Relaxed surfaces of Zr3Zn3N (Fd-3m)

Miller indices refer to the conventional cell with roughly a = 12.2 Å. A slab's termination, or an adsorbate's site, needn't be the most stable one. Unless it was free, the lattice is the bulk crystal's, which may come from another functional.

A (211) slab (20 N, 60 Zn and 60 Zr atoms), relaxed in r2SCAN with the first 52 atoms held:
140
Lattice="8.5426 0 0 0 20.925 0 0 0 27.3302" pbc="T T F"
Zn 6.407 1.431 11.547
Zr 0.535 3.053 11.508
Zr 3.736 3.053 11.508
Zr 0.535 8.284 11.508
Zr 3.736 8.284 11.508
Zn 0.767 15.381 11.642
Zn 3.505 15.381 11.642
Zr 6.407 10.028 11.814
Zr 6.407 15.259 11.814
Zn 2.136 0.805 12.432
N 2.136 6.975 12.432
Zn 6.407 6.975 12.432
Zn 2.136 13.145 12.432
Zn 2.136 17.437 12.432
N 6.407 17.437 12.432
Zr 6.407 3.922 13.05
Zr 6.407 19.616 13.05
Zn 0.767 19.494 13.222
Zn 3.505 19.494 13.222
Zn 6.407 12.519 13.317
Zr 0.535 5.666 13.356
Zr 3.736 5.666 13.356
Zr 0.535 10.897 13.356
Zr 3.736 10.897 13.356
N 0 3.487 13.665
N 4.271 3.487 13.665
Zn 0 13.95 13.665
Zn 4.271 13.95 13.665
Zr 4.807 1.309 13.974
Zr 8.007 1.309 13.974
Zn 2.136 15.381 14.013
Zr 4.807 17.003 13.974
Zr 8.007 17.003 13.974
Zn 5.038 8.406 14.108
Zn 7.776 8.406 14.108
Zr 2.136 3.053 14.28
Zr 2.136 8.284 14.28
Zn 2.136 0 14.898
N 6.407 0 14.898
Zn 6.407 6.17 14.898
N 2.136 10.462 14.898
Zn 6.407 10.462 14.898
Zn 6.407 14.755 14.898
Zr 2.136 12.641 15.516
Zr 2.136 17.872 15.516
Zn 5.038 12.519 15.688
Zn 7.776 12.519 15.688
Zr 4.807 3.922 15.822
Zr 8.007 3.922 15.822
Zn 2.136 5.544 15.783
Zr 4.807 19.616 15.822
Zr 8.007 19.616 15.822
Zn 6.407 20.531 7.614
Zn 2.136 6.208 7.736
N 2.136 20.637 7.853
Zr 6.407 17.7 8.216
Zr 6.407 12.562 8.254
Zn 0.789 12.551 8.418
Zn 3.482 12.551 8.418
Zr 0.501 19.579 8.428
Zr 3.77 19.579 8.428
Zr 0.508 4.002 8.512
Zr 3.764 4.002 8.512
Zn 6.407 5.611 8.457
N 0.043 17.384 8.681
N 4.228 17.384 8.681
Zn 0.025 6.975 8.846
Zn 4.246 6.975 8.846
Zr 2.136 1.325 9.136
Zn 5.037 1.396 9.118
Zn 7.776 1.396 9.118
Zn 2.136 8.422 9.091
Zr 4.805 10.032 9.053
Zr 8.009 10.032 9.053
Zr 4.818 15.242 9.063
Zr 7.996 15.242 9.063
Zr 2.136 17.039 9.363
N 2.136 3.484 9.912
Zn 2.136 14.087 9.888
Zn 6.407 3.46 9.953
Zn 6.407 7.805 9.967
N 6.407 13.945 9.982
Zn 6.407 20.059 10.077
Zr 2.136 10.873 10.623
Zr 2.136 5.601 10.657
Zn 5.031 5.51 10.808
Zn 7.783 5.51 10.808
Zr 4.797 12.645 10.919
Zr 8.017 12.645 10.919
Zr 4.794 17.868 10.916
Zr 8.02 17.868 10.916
Zn 2.136 19.441 10.855
N 4.298 10.459 11.172
N 8.516 10.459 11.172
Zn 0.027 20.919 11.174
Zn 4.244 20.919 11.174
Zn 0.021 7.004 16.113
Zn 4.25 7.004 16.113
N 0.024 17.444 16.166
N 4.247 17.444 16.166
Zr 0.526 9.99 16.4
Zr 3.745 9.99 16.4
Zn 0.763 1.471 16.528
Zn 3.509 1.471 16.528
Zn 6.407 8.408 16.503
Zr 0.542 15.253 16.485
Zr 3.729 15.253 16.485
Zr 6.407 1.383 16.702
Zr 6.407 17.019 16.659
Zn 2.136 20.114 17.335
Zn 2.136 3.526 17.386
N 6.407 3.526 17.435
Zn 6.407 13.807 17.434
N 2.136 13.904 17.393
Zn 2.136 7.766 17.496
Zr 6.407 5.727 17.88
Zr 6.407 10.826 17.948
Zn 0.737 5.579 18.174
Zn 3.535 5.579 18.174
Zr 0.528 12.596 18.263
Zr 3.744 12.596 18.263
Zn 6.407 19.494 18.285
Zr 0.566 17.872 18.365
Zr 3.705 17.872 18.365
Zn 4.296 0.003 18.481
Zn 8.518 0.003 18.481
N 4.323 10.443 18.621
N 8.49 10.443 18.621
Zr 4.773 3.021 18.819
Zr 8.041 3.021 18.819
Zr 4.774 8.303 18.843
Zr 8.04 8.303 18.843
Zn 2.136 1.395 18.872
Zr 2.136 10.162 19.036
Zn 5.026 15.214 18.985
Zn 7.788 15.214 18.985
Zr 2.136 15.284 19.185
Zn 6.407 17.271 19.449
N 2.136 17.278 19.543
Zn 6.407 0.821 19.585

A (111) slab (8 N, 24 Zn and 24 Zr atoms), relaxed in r2SCAN with the first 21 atoms held:
56
Lattice="8.5426 0 0 -4.2713 7.3981 0 0 0 27.3281" pbc="T T F"
Zr 4.807 0.309 11.983
Zr 8.007 0.309 11.983
Zr 6.407 3.081 11.983
N 0 2.466 12.418
N 4.271 2.466 12.418
Zn -2.136 6.165 12.418
N 2.136 6.165 12.418
Zr 2.136 1.851 12.853
Zr 0.535 4.623 12.853
Zr 3.736 4.623 12.853
Zn -2.136 4.584 14.475
Zn -3.505 6.955 14.475
Zn -0.767 6.955 14.475
Zr -0.535 2.157 14.597
Zr 4.807 2.157 14.597
Zr 2.136 6.783 14.597
Zn 2.136 3.699 15.101
Zn 2.136 1.233 15.906
N 6.407 1.233 15.906
Zn 0 4.932 15.906
Zn 4.271 4.932 15.906
Zn -0.752 2.032 7.607
Zn 5.024 2.032 7.607
Zn 2.136 7.034 7.607
Zr 2.136 1.828 7.673
Zr 0.515 4.635 7.673
Zr 3.756 4.635 7.673
Zn -2.136 6.165 8.14
N 2.136 3.699 8.841
Zn -2.136 3.732 8.957
Zn -4.243 7.382 8.957
Zn -0.029 7.382 8.957
Zn 6.407 1.233 9.789
Zr 0.564 2.792 10.218
Zr 3.707 2.792 10.218
Zr 2.136 5.514 10.218
Zn 2.136 0.373 10.386
Zn -0.745 5.362 10.386
Zn 5.016 5.362 10.386
Zn -2.136 6.165 16.743
Zr 4.798 0.304 17.187
Zr 8.016 0.304 17.187
Zr 6.407 3.091 17.187
Zn 0.775 2.913 17.402
Zn 3.496 2.913 17.402
Zn 2.136 5.27 17.402
Zr 2.136 0.58 18.95
Zr -0.566 5.259 18.95
Zr 4.837 5.259 18.95
N -2.136 3.716 19.438
N -4.257 7.39 19.438
N -0.015 7.39 19.438
Zn 2.136 3.699 19.642
Zr -0.578 2.132 19.749
Zr 4.85 2.132 19.749
Zr 2.136 6.833 19.749

A (110) slab (12 N, 36 Zn and 36 Zr atoms), relaxed in r2SCAN with the first 28 atoms held:
84
Lattice="8.5426 0 0 0 12.0811 0 0 0 26.445" pbc="T T F"
Zn 0 0 11.771
Zn 4.271 0 11.771
Zr 6.407 2.267 11.771
Zn 0.767 2.478 11.771
Zn 3.505 2.478 11.771
Zr 2.136 5.287 11.771
N 0 6.041 11.771
N 4.271 6.041 11.771
Zr 6.407 6.794 11.771
Zn 5.038 9.603 11.771
Zn 7.776 9.603 11.771
Zr 2.136 9.814 11.771
Zn 2.136 0.542 13.14
Zn 6.407 11.539 13.14
Zr 4.807 4.53 13.372
Zr 8.007 4.53 13.372
Zr 0.535 7.551 13.372
Zr 3.736 7.551 13.372
Zn 2.136 3.02 13.907
N 6.407 3.02 13.907
N 2.136 9.061 13.907
Zn 6.407 9.061 13.907
Zr 4.807 1.51 14.442
Zr 8.007 1.51 14.442
Zr 0.535 10.571 14.442
Zr 3.736 10.571 14.442
Zn 2.136 5.498 14.674
Zn 6.407 6.583 14.674
Zr 2.136 0.676 7.476
Zn 0.797 3.604 7.549
Zn 3.474 3.604 7.549
Zn 5.068 8.477 7.549
Zn 7.746 8.477 7.549
Zr 6.407 11.405 7.476
Zr 6.407 3.84 7.61
Zr 2.136 8.241 7.61
N 0 0 7.653
N 4.271 0 7.653
Zn 0 6.041 7.705
Zn 4.271 6.041 7.705
Zn 2.136 5.516 8.89
Zn 6.407 6.565 8.89
Zr 4.813 1.542 9.009
Zr 8.001 1.542 9.009
Zr 0.541 10.539 9.009
Zr 3.73 10.539 9.009
N 6.407 3.036 9.635
N 2.136 9.045 9.635
Zn 2.136 2.988 9.652
Zn 6.407 9.093 9.652
Zr 4.82 4.521 10.209
Zr 7.994 4.521 10.209
Zr 0.549 7.56 10.209
Zr 3.723 7.56 10.209
Zn 2.136 0.505 10.371
Zn 6.407 11.576 10.371
N 0 0 16.05
N 4.271 0 16.05
Zn 0.755 3.556 16.024
Zn 3.516 3.556 16.024
Zr 6.407 3.857 16.042
Zn 0 6.041 16.019
Zn 4.271 6.041 16.019
Zr 2.136 8.224 16.042
Zn 5.026 8.525 16.024
Zn 7.787 8.525 16.024
Zr 2.136 0.714 16.087
Zr 6.407 11.367 16.087
Zn 2.136 5.519 17.517
Zn 6.407 6.562 17.517
Zr 4.866 1.533 17.664
Zr 7.948 1.533 17.664
Zr 0.595 10.548 17.664
Zr 3.676 10.548 17.664
Zn 2.136 3.008 18.175
Zn 6.407 9.073 18.175
N 6.407 3.096 18.285
N 2.136 8.985 18.285
Zr 4.692 4.454 18.5
Zr 8.122 4.454 18.5
Zr 0.421 7.627 18.5
Zr 3.851 7.627 18.5
Zn 2.136 0.66 18.843
Zn 6.407 11.421 18.843

A (100) slab (8 N, 24 Zn and 24 Zr atoms), relaxed in r2SCAN with the first 21 atoms held:
56
Lattice="8.5426 0 0 0 8.5426 0 0 0 26.3241" pbc="T T F"
Zr 6.407 4.271 11.277
Zn 6.407 1.369 11.488
Zn 6.407 7.174 11.488
Zn 0 0 12.03
Zn 4.271 0 12.03
N 0 4.271 12.03
N 4.271 4.271 12.03
Zn 2.136 1.369 12.573
Zn 2.136 7.174 12.573
Zr 2.136 4.271 12.784
Zr 4.807 2.671 13.541
Zr 8.007 2.671 13.541
Zr 4.807 5.872 13.541
Zr 8.007 5.872 13.541
Zr 6.407 0 14.297
Zn 0.767 0 14.508
Zn 3.505 0 14.508
Zn 2.136 2.136 15.051
N 6.407 2.136 15.051
Zn 2.136 6.407 15.051
N 6.407 6.407 15.051
Zr 0.606 1.625 7.571
Zr 3.666 1.625 7.571
Zr 0.606 6.917 7.571
Zr 3.666 6.917 7.571
Zr 2.136 4.271 8.333
Zn 5.038 4.271 8.347
Zn 7.776 4.271 8.347
N 2.136 2.086 9.039
Zn 6.407 2.197 8.994
Zn 6.407 6.345 8.994
N 2.136 6.457 9.039
Zn 5.046 0 9.5
Zn 7.768 0 9.5
Zr 2.136 0 9.815
Zr 0.526 2.679 10.489
Zr 3.746 2.679 10.489
Zr 0.526 5.864 10.489
Zr 3.746 5.864 10.489
Zn 0.766 4.271 15.485
Zn 3.506 4.271 15.485
Zr 6.407 4.271 15.686
Zr 4.784 1.633 16.63
Zr 8.03 1.633 16.63
Zr 4.784 6.91 16.63
Zr 8.03 6.91 16.63
Zr 2.136 0 17.44
Zn 2.136 2.929 17.475
Zn 2.136 5.613 17.475
N 4.354 0 17.922
N 8.46 0 17.922
Zn 4.283 4.271 17.907
Zn 8.53 4.271 17.907
Zn 6.407 3.004 18.5
Zn 6.407 5.539 18.5
Zr 6.407 0 18.669

A (211) slab (20 N, 60 Zn and 60 Zr atoms), relaxed in r2SCAN with the first 43 atoms held:
140
Lattice="8.5426 0 0 0 20.925 0 0 0 26.7121" pbc="T T F"
Zr 4.807 1.309 11.508
Zr 8.007 1.309 11.508
Zn 2.136 15.381 11.547
Zr 4.807 17.003 11.508
Zr 8.007 17.003 11.508
Zn 5.038 8.406 11.642
Zn 7.776 8.406 11.642
Zr 2.136 3.053 11.814
Zr 2.136 8.284 11.814
Zn 2.136 0 12.432
N 6.407 0 12.432
Zn 6.407 6.17 12.432
N 2.136 10.462 12.432
Zn 6.407 10.462 12.432
Zn 6.407 14.755 12.432
Zr 2.136 12.641 13.05
Zr 2.136 17.872 13.05
Zn 5.038 12.519 13.222
Zn 7.776 12.519 13.222
Zn 2.136 5.544 13.317
Zr 4.807 3.922 13.356
Zr 8.007 3.922 13.356
Zr 4.807 19.616 13.356
Zr 8.007 19.616 13.356
Zn 0 6.975 13.665
Zn 4.271 6.975 13.665
N 0 17.437 13.665
N 4.271 17.437 13.665
Zn 6.407 8.406 14.013
Zr 0.535 10.028 13.974
Zr 3.736 10.028 13.974
Zr 0.535 15.259 13.974
Zr 3.736 15.259 13.974
Zn 0.767 1.431 14.108
Zn 3.505 1.431 14.108
Zr 6.407 1.309 14.28
Zr 6.407 17.003 14.28
Zn 2.136 3.487 14.898
N 6.407 3.487 14.898
Zn 2.136 7.78 14.898
N 2.136 13.95 14.898
Zn 6.407 13.95 14.898
Zn 2.136 20.12 14.898
Zn 2.136 13.615 7.617
Zn 6.407 7.643 7.682
Zn 6.407 20.132 7.714
N 2.136 3.64 7.782
N 6.407 13.706 7.836
Zn 6.407 3.606 7.864
Zr 2.136 5.637 8.107
Zr 2.136 10.792 8.21
Zn 4.989 5.644 8.318
Zn 7.825 5.644 8.318
Zr 4.772 12.666 8.431
Zr 8.042 12.666 8.431
Zr 4.778 17.952 8.5
Zr 8.036 17.952 8.5
Zn 2.136 19.551 8.457
N 4.279 10.495 8.696
N 8.535 10.495 8.696
Zn 4.297 20.917 8.857
Zn 8.517 20.917 8.857
Zr 0.573 3.039 8.969
Zr 3.698 3.039 8.969
Zr 0.507 8.34 9.031
Zr 3.764 8.34 9.031
Zn 6.407 1.419 9.052
Zr 6.407 15.308 9.135
Zn 0.765 15.365 9.123
Zn 3.506 15.365 9.123
Zr 6.407 10.08 9.276
N 2.136 7.025 9.912
N 6.407 17.448 9.919
Zn 2.136 0.808 10.006
Zn 2.136 17.411 9.967
Zn 6.407 6.924 10.082
Zn 2.136 13.101 10.09
Zr 6.407 3.93 10.635
Zr 6.407 19.559 10.639
Zr 0.553 5.67 10.832
Zr 3.718 5.67 10.832
Zn 0.76 19.454 10.807
Zn 3.511 19.454 10.807
Zr 0.512 10.905 10.926
Zr 3.759 10.905 10.926
Zn 6.407 12.47 10.852
N 0.022 3.486 11.158
N 4.249 3.486 11.158
Zn 4.303 13.955 11.177
Zn 8.511 13.955 11.177
Zr 6.407 5.642 15.531
Zr 6.407 10.846 15.548
Zn 0.757 5.531 15.702
Zn 3.514 5.531 15.702
Zn 6.407 19.504 15.747
Zr 0.549 12.61 15.851
Zr 3.722 12.61 15.851
Zr 0.558 17.887 15.865
Zr 3.714 17.887 15.865
Zn 4.291 0.037 16.114
Zn 8.523 0.037 16.114
N 4.292 10.436 16.159
N 8.522 10.436 16.159
Zr 4.795 3.019 16.404
Zr 8.019 3.019 16.404
Zr 4.791 8.252 16.419
Zr 8.023 8.252 16.419
Zn 2.136 1.444 16.51
Zn 5.048 15.431 16.51
Zn 7.766 15.431 16.51
Zr 2.136 10.047 16.736
Zr 2.136 15.273 16.717
Zn 2.136 6.833 17.442
N 6.407 6.962 17.362
Zn 6.407 13.102 17.386
Zn 6.407 17.49 17.37
Zn 6.407 0.802 17.505
N 2.136 17.423 17.528
Zr 2.136 3.883 17.949
Zr 2.136 19.701 17.887
Zn 2.136 12.557 18.203
Zn 5.011 19.543 18.168
Zn 7.803 19.543 18.168
Zr 4.812 5.66 18.279
Zr 8.002 5.66 18.279
Zr 4.799 10.856 18.284
Zr 8.015 10.856 18.284
Zn 0.086 14.032 18.448
Zn 4.185 14.032 18.448
N 0.054 3.5 18.626
N 4.217 3.5 18.626
Zr 0.501 1.359 18.842
Zr 3.77 1.359 18.842
Zr 0.431 16.981 18.78
Zr 3.841 16.981 18.78
Zn 0.791 8.351 18.932
Zn 3.48 8.351 18.932
Zn 6.407 15.321 18.884
Zr 6.407 3.213 19.021
Zr 6.407 8.343 19.083

A (511) slab (20 N, 60 Zn and 60 Zr atoms), relaxed in r2SCAN with the first 56 atoms held:
140
Lattice="8.5426 0 0 -4.2713 22.1943 0 0 0 27.3497" pbc="T T F"
Zr 6.407 4.315 11.425
Zr 0.535 19.213 11.714
Zr 3.736 19.213 11.714
Zn 2.136 1.17 11.882
N 0 4.11 12.15
N 4.271 4.11 12.15
Zn -2.136 15.207 12.15
N 2.136 15.207 12.15
Zn 6.407 7.05 12.418
Zr 0.535 11.201 12.586
Zr 3.736 11.201 12.586
Zr 2.136 3.905 12.875
Zr 4.807 2.159 13.168
Zr 8.007 2.159 13.168
Zn 6.407 9.685 13.163
Zr 2.136 21.577 13.169
Zn 0 8.22 13.313
Zn 4.271 8.22 13.313
Zn -0.767 17.115 13.253
Zn 5.038 17.115 13.253
Zn -2.136 19.317 13.313
N 2.136 19.317 13.313
Zn -3.505 21.52 13.372
Zn -0.767 21.52 13.372
Zn 2.136 6.755 13.462
Zr 0.535 14.281 13.457
Zr 3.736 14.281 13.457
Zr 2.136 17.057 13.456
Zr -2.136 12.535 13.75
Zr -0.535 5.239 14.039
Zr 4.807 5.239 14.039
Zn 2.136 9.39 14.207
Zn 2.136 1.233 14.475
N 6.407 1.233 14.475
N 0 12.33 14.475
N 4.271 12.33 14.475
Zn -2.136 15.271 14.743
Zr 0.535 19.421 14.911
Zr 3.736 19.421 14.911
Zr 2.136 12.125 15.2
Zr 6.407 7.603 15.494
Zr -0.535 10.379 15.493
Zr 4.807 10.379 15.493
Zn -2.136 17.905 15.488
Zn 0.767 3.14 15.578
Zn 3.505 3.14 15.578
Zn 2.136 5.343 15.637
N 6.407 5.343 15.637
Zn 0 16.44 15.637
Zn 4.271 16.44 15.637
Zn 0.767 7.546 15.697
Zn 3.505 7.546 15.697
Zr 4.807 0.307 15.782
Zr 8.007 0.307 15.782
Zr 6.407 3.083 15.781
Zn 2.136 14.975 15.787
Zn 2.136 20.723 7.683
Zn 2.136 12.997 7.954
Zr -0.502 17.041 8.037
Zr 4.773 17.041 8.037
Zn 2.136 15.541 8.426
Zn 5.059 0.625 8.588
Zn 7.755 0.625 8.588
Zr 2.136 5.033 8.61
Zr 0.577 7.819 8.567
Zr 3.694 7.819 8.567
Zn 0.008 14.067 8.734
Zn 4.264 14.067 8.734
N 2.136 2.83 8.832
Zn 6.407 2.9 8.817
Zn -0.809 5.154 8.76
Zn 5.08 5.154 8.76
Zr -3.726 20.109 8.79
Zr -0.545 20.109 8.79
Zr 2.136 0.718 8.866
Zn -2.136 12.633 8.855
Zr 2.136 18.286 9.182
Zr 0.521 11.106 9.389
Zr 3.751 11.106 9.389
Zn -2.136 15.243 9.521
N 2.136 6.975 9.814
Zn 6.407 6.997 9.828
N -0.049 18.117 9.822
N 4.32 18.117 9.822
Zr 0.496 2.986 10.207
Zr 3.775 2.986 10.207
Zn 2.136 21.012 10.222
Zr -2.136 17.933 10.562
Zr 0.546 16.127 10.82
Zr 3.726 16.127 10.82
Zn 6.407 1.432 10.897
Zn -0.75 8.915 10.884
Zn 5.022 8.915 10.884
N 2.136 11.052 10.926
Zr 2.136 13.306 10.909
Zn -2.136 11.117 10.978
Zn -4.257 22.189 10.986
Zn -0.015 22.189 10.986
Zr 0.549 6.06 11.104
Zr 3.722 6.06 11.104
Zr 2.136 8.869 11.091
Zn -0.754 13.309 11.09
Zn 5.025 13.309 11.09
Zn -2.136 20.734 11.097
Zr -2.136 20.677 16.104
Zr -0.495 13.433 16.411
Zr 4.766 13.433 16.411
Zn 2.136 17.639 16.62
N 6.407 9.506 16.814
N -0.037 20.534 16.795
N 4.308 20.534 16.795
Zn 2.136 9.324 16.949
Zn 2.136 1.253 17.115
Zr -0.518 5.405 17.286
Zr 4.79 5.405 17.286
Zr 2.136 20.44 17.44
Zn 2.136 3.892 17.792
N -2.136 13.541 17.787
Zn 2.136 13.451 17.827
Zn -0.037 2.4 17.879
Zn 4.309 2.4 17.879
Zn 0.791 11.26 17.862
Zn 3.48 11.26 17.862
Zr -2.136 15.704 17.852
Zn 0.815 15.703 17.919
Zn 3.456 15.703 17.919
Zr -0.544 18.553 17.903
Zr 4.816 18.553 17.903
Zr -2.136 11.417 18.019
Zr -0.544 8.577 18.064
Zr 4.816 8.577 18.064
Zn 6.407 0.951 18.2
Zr 2.136 6.661 18.447
Zr -3.805 21.646 18.577
Zr -0.467 21.646 18.577
Zn 6.407 3.54 18.741
N -2.136 17.586 18.713
N -0.054 6.716 18.991
N 4.325 6.716 18.991
Zr 6.407 6.47 19.626

A (311) slab (12 N, 36 Zn and 36 Zr atoms), relaxed in r2SCAN with the first 31 atoms held:
84
Lattice="8.5426 0 0 -4.2713 14.1663 0 0 0 27.0018" pbc="T T F"
Zr 0.535 10.787 11.99
Zr 3.736 10.787 11.99
Zn 2.136 6.258 12.123
Zn 2.136 0.644 12.217
N 6.407 0.644 12.217
Zn 0 7.727 12.217
Zn 4.271 7.727 12.217
Zn -2.136 9.196 12.31
Zr -0.535 4.667 12.444
Zr 4.807 4.667 12.444
Zn 2.136 8.734 13.291
Zr -2.136 11.912 13.357
Zr 0.535 13.682 13.354
Zr 3.736 13.682 13.354
Zn 0.767 2.345 13.618
Zn 3.505 2.345 13.618
Zr 6.407 2.255 13.809
Zn 2.136 4.507 14.038
N 6.407 4.507 14.038
N 0 11.591 14.038
N 4.271 11.591 14.038
Zr 6.407 6.76 14.267
Zn 0.767 6.67 14.458
Zn 3.505 6.67 14.458
Zr -0.535 9.499 14.722
Zr 4.807 9.499 14.722
Zr 2.136 11.269 14.719
Zn 2.136 0.281 14.785
Zr -0.535 4.348 15.632
Zr 4.807 4.348 15.632
Zn 2.136 13.985 15.766
Zn 2.136 13.247 7.722
Zr 0.501 3.11 8.461
Zr 3.771 3.11 8.461
Zn 6.407 1.562 8.596
Zn -2.136 12.812 8.55
Zn -0.021 0.067 8.667
Zn 4.292 0.067 8.667
Zn 6.407 6.801 8.691
Zr 0.481 11.249 8.885
Zr 3.791 11.249 8.885
Zn 2.136 1.103 9.632
Zr 0.538 6.014 9.692
Zr 3.733 6.014 9.692
Zr 6.407 4.161 9.793
Zn -0.743 8.771 9.897
Zn 5.014 8.771 9.897
Zr 2.136 8.672 10.295
N 2.136 10.914 10.283
N 0.051 3.897 10.398
N 4.221 3.897 10.398
Zn -2.136 10.928 10.387
Zr 2.136 13.155 10.7
Zn -3.511 13.101 10.862
Zn -0.76 13.101 10.862
Zr 4.818 1.778 11.054
Zr 7.996 1.778 11.054
Zr 2.136 3.592 11.097
Zn 6.407 6.737 11.234
Zn 0.004 1.323 15.844
Zn 4.267 1.323 15.844
Zn 2.136 2.805 15.927
N -2.136 8.389 15.911
Zn 2.136 8.264 15.954
Zr -0.501 12.384 16.133
Zr 4.772 12.384 16.133
Zr 2.136 5.395 17.014
Zr -0.526 7.273 16.978
Zr 4.798 7.273 16.978
Zn 6.407 2.368 17.054
Zn 0.79 9.998 17.2
Zn 3.481 9.998 17.2
Zr -2.136 10.11 17.384
Zn 2.136 12.187 17.546
N -2.136 12.277 17.511
N 0.034 5.207 17.74
N 4.238 5.207 17.74
Zr 2.136 0.237 17.951
Zn 5.069 0.248 17.989
Zn 7.745 0.248 17.989
Zr 6.407 5.067 18.2
Zr 0.516 3.046 18.306
Zr 3.756 3.046 18.306
N 2.136 2.064 19.045

A (111) slab (8 N, 24 Zn and 24 Zr atoms), relaxed in r2SCAN with the first 21 atoms held:
56
Lattice="8.5426 0 0 -4.2713 7.3981 0 0 0 28.1453" pbc="T T F"
Zr 2.136 1.851 11.422
Zr 0.535 4.623 11.422
Zr 3.736 4.623 11.422
Zn -2.136 4.584 13.044
Zn -3.505 6.955 13.044
Zn -0.767 6.955 13.044
Zr -0.535 2.157 13.166
Zr 4.807 2.157 13.166
Zr 2.136 6.783 13.166
Zn 2.136 3.699 13.67
Zn 2.136 1.233 14.475
N 6.407 1.233 14.475
Zn 0 4.932 14.475
Zn 4.271 4.932 14.475
Zn -2.136 6.165 15.28
Zr 4.807 0.309 15.784
Zr 8.007 0.309 15.784
Zr 6.407 3.081 15.784
Zn 0.767 2.909 15.906
Zn 3.505 2.909 15.906
Zn 2.136 5.28 15.906
Zn 4.343 0.041 7.814
Zn 8.471 0.041 7.814
Zn 6.407 3.617 7.814
N 2.136 3.699 7.82
Zn 6.407 1.233 8.296
Zr 0.567 2.794 8.756
Zr 3.704 2.794 8.756
Zr 2.136 5.51 8.756
Zn 2.136 0.328 8.993
Zn -0.784 5.385 8.993
Zn 5.055 5.385 8.993
Zr 4.799 0.305 10.602
Zr 8.015 0.305 10.602
Zr 6.407 3.089 10.602
N 0.011 2.472 10.965
N 4.261 2.472 10.965
Zn -2.136 6.165 11.033
N 2.136 6.153 10.965
Zr 2.136 0.618 17.523
Zr -0.533 5.24 17.523
Zr 4.804 5.24 17.523
Zn 2.136 3.699 17.878
N -2.136 3.735 17.957
N -4.24 7.38 17.957
N -0.031 7.38 17.957
Zr -0.567 2.139 18.431
Zr 4.838 2.139 18.431
Zr 2.136 6.82 18.431
Zn 2.136 2.166 19.922
Zn 0.808 4.465 19.922
Zn 3.463 4.465 19.922
Zr -2.136 4.352 20.089
Zr -3.706 7.072 20.089
Zr -0.565 7.072 20.089
Zn 6.407 1.233 20.58
